Relaxed structures: F-43m CuCl(110) on I-42d CuGaSe2(110)

2 cells of CuCl(110) on 1 of CuGaSe2(110), with [1-1-2] along [1-11]; the film is strained by +5.0% and +3.6% in the plane and −5.5% along its normal. The learned potential PET-MAD placed the film on the substrate, for up to three pairs of terminations. DFT then relaxed up to 6 Å on each side of the interface, with the rest of the substrate held and the rest of the film rigid, and the same atoms of each slab alone.

The interface (24 Cl, 36 Cu, 12 Ga and 24 Se atoms), relaxed in r2SCAN+rVV10:
96
Lattice="6.7912 0 0 -2.1829 6.4309 0 0 0 57.6" pbc="T T F"
Se 3.39 2.473 6.952
Se -1.146 5.7 7.294
Ga 3.076 0.388 7.872
Cu 5.298 3.41 7.898
Cu 2.5 3.028 9.094
Ga 6.724 0.004 9.291
Se 0.098 2.423 9.307
Se 2.306 5.522 9.302
Se 3.437 2.401 11.238
Cu 1.205 6.423 11.247
Ga -1.067 3.226 11.262
Se -1.071 5.647 11.282
Cu 0 0 13.241
Ga 2.304 3.215 13.241
Se 2.343 5.639 13.225
Se 0.021 2.399 13.256
Ga 3.396 0 15.219
Se 3.435 2.424 15.234
Cu -1.091 3.215 15.219
Se -1.07 5.615 15.203
Ga 0 0 17.197
Se 0.039 2.424 17.181
Cu 2.304 3.215 17.197
Se 2.326 5.615 17.212
Cu 3.396 0 19.174
Se 3.417 2.399 19.159
Ga -1.091 3.215 19.174
Se -1.052 5.639 19.19
Se 2.343 5.639 21.137
Cu 0 0 21.152
Se 0.021 2.399 21.168
Ga 2.304 3.215 21.152
Ga 3.396 0 23.13
Se 3.435 2.424 23.145
Cu -1.091 3.215 23.13
Se -1.07 5.615 23.115
Se 0.041 2.422 25.09
Cu 2.307 3.207 25.109
Se 2.327 5.603 25.114
Ga 4.604 6.425 25.107
Se 3.425 2.353 27.052
Ga 5.683 3.218 27.066
Se -1.046 5.636 27.102
Cu 1.228 6.382 27.081
Cu 6.675 0.01 28.935
Ga 2.286 3.33 28.928
Se 0.037 2.392 29.052
Se 2.277 5.673 29.088
Cl 3.2 2.5 30.902
Cu -0.55 3.645 30.92
Cu 0.956 5.772 30.981
Cl -1.316 5.78 31.091
Cu 1.779 3.569 32.384
Cu 6.45 0.211 32.912
Cl -0.231 2.515 32.913
Cl 2.131 5.787 32.969
Cl 3.107 2.606 34.496
Cl -1.242 5.717 34.645
Cu 2.998 0.355 34.734
Cu 5.216 3.417 34.72
Cu 6.44 0.214 36.382
Cl -0.189 2.528 36.387
Cu 1.953 3.43 36.382
Cl 2.116 5.743 36.387
Cu 3.044 0.214 38.163
Cl 3.207 2.528 38.168
Cu 5.348 3.43 38.163
Cl -1.28 5.743 38.168
Cu 6.44 0.214 39.945
Cl -0.189 2.528 39.95
Cu 1.953 3.43 39.945
Cl 2.116 5.743 39.95
Cu 3.044 0.214 41.726
Cl 3.207 2.528 41.731
Cu 5.348 3.43 41.726
Cl -1.28 5.743 41.731
Cu 6.44 0.214 43.508
Cl -0.189 2.528 43.513
Cu 1.953 3.43 43.508
Cl 2.116 5.743 43.513
Cu 3.044 0.214 45.289
Cl 3.207 2.528 45.294
Cu 5.348 3.43 45.289
Cl -1.28 5.743 45.294
Cl -0.062 2.483 46.957
Cl 2.243 5.698 46.957
Cu 6.502 0.128 47.343
Cu 2.015 3.343 47.343
Cl 3.697 2.743 48.806
Cl -0.79 5.959 48.806
Cu 4.04 0.533 48.872
Cu -0.447 3.748 48.872
Cu 6.357 0.361 49.885
Cu 1.87 3.577 49.885
Cl 0.087 2.453 50.663
Cl 2.391 5.668 50.663

The strained slab of F-43m CuCl(110) alone (24 Cl and 24 Cu atoms), relaxed in r2SCAN+rVV10:
48
Lattice="6.7912 0 0 -2.1829 6.4309 0 0 0 33.6" pbc="T T F"
Cl 3.53 2.439 6.957
Cl -0.964 5.665 6.967
Cu 3.001 0.353 7.747
Cu 5.293 3.58 7.751
Cu 0.689 0.497 8.798
Cl 0.323 2.712 8.826
Cu 2.962 3.698 8.772
Cl 2.622 5.917 8.836
Cu 3.12 0.084 10.32
Cu 5.433 3.287 10.317
Cl 3.343 2.445 10.687
Cl -1.146 5.654 10.692
Cu 6.454 0.195 12.348
Cu 1.967 3.41 12.348
Cl -0.174 2.508 12.352
Cl 2.13 5.724 12.352
Cu 3.058 0.195 14.129
Cl 3.221 2.508 14.134
Cu 5.363 3.41 14.129
Cl -1.266 5.724 14.134
Cu 6.454 0.195 15.91
Cl -0.174 2.508 15.915
Cu 1.967 3.41 15.91
Cl 2.13 5.724 15.915
Cu 3.058 0.195 17.692
Cl 3.221 2.508 17.697
Cu 5.363 3.41 17.692
Cl -1.266 5.724 17.697
Cu 6.454 0.195 19.473
Cl -0.174 2.508 19.478
Cu 1.967 3.41 19.473
Cl 2.13 5.724 19.478
Cu 3.058 0.195 21.255
Cl 3.221 2.508 21.26
Cu 5.363 3.41 21.255
Cl -1.266 5.724 21.26
Cl -0.048 2.463 22.923
Cl 2.257 5.679 22.923
Cu 6.516 0.108 23.308
Cu 2.029 3.324 23.308
Cu 4.054 0.513 24.838
Cl 3.711 2.724 24.772
Cu -0.433 3.729 24.838
Cl -0.776 5.939 24.772
Cu 6.371 0.342 25.85
Cu 1.884 3.557 25.85
Cl 0.101 2.433 26.629
Cl 2.405 5.649 26.629
